Relaxed crystal structures

Pb2MgO5 (Cmcm), relaxed in r2SCAN:
{"group": "Cmcm", "cell": {"a": 4.118, "b": 10.811, "c": 10.459}, "sites": [["Mg", "4c", 0, 0.1885, 0.25], ["Pb", "8f", 0, 0.1353, 0.5693], ["O", "4c", 0, 0.7621, 0.25], ["O", "8f", 0, 0.054, 0.1178], ["O", "8f", 0, 0.3005, 0.075]]}

Bi2O2(SeO3) (Aem2), relaxed in r2SCAN:
{"group": "Aem2", "cell": {"a": 11.482, "b": 16.387, "c": 5.506}, "sites": [["Bi", "4c", 0.1194, 0.25, 0], ["Bi", "4c", 0.3754, 0.25, 0.4637], ["Bi", "8d", 0.1092, 0.085, 0.4588], ["Se", "8d", 0.3572, 0.0873, 0.9522], ["O", "4a", 0, 0, 0.2474], ["O", "4c", 0.2032, 0.25, 0.3575], ["O", "8d", 0.0126, 0.1616, 0.1878], ["O", "8d", 0.2307, 0.0557, 0.0805], ["O", "8d", 0.2996, 0.1565, 0.7493], ["O", "8d", 0.4186, 0.1483, 0.1676]]}
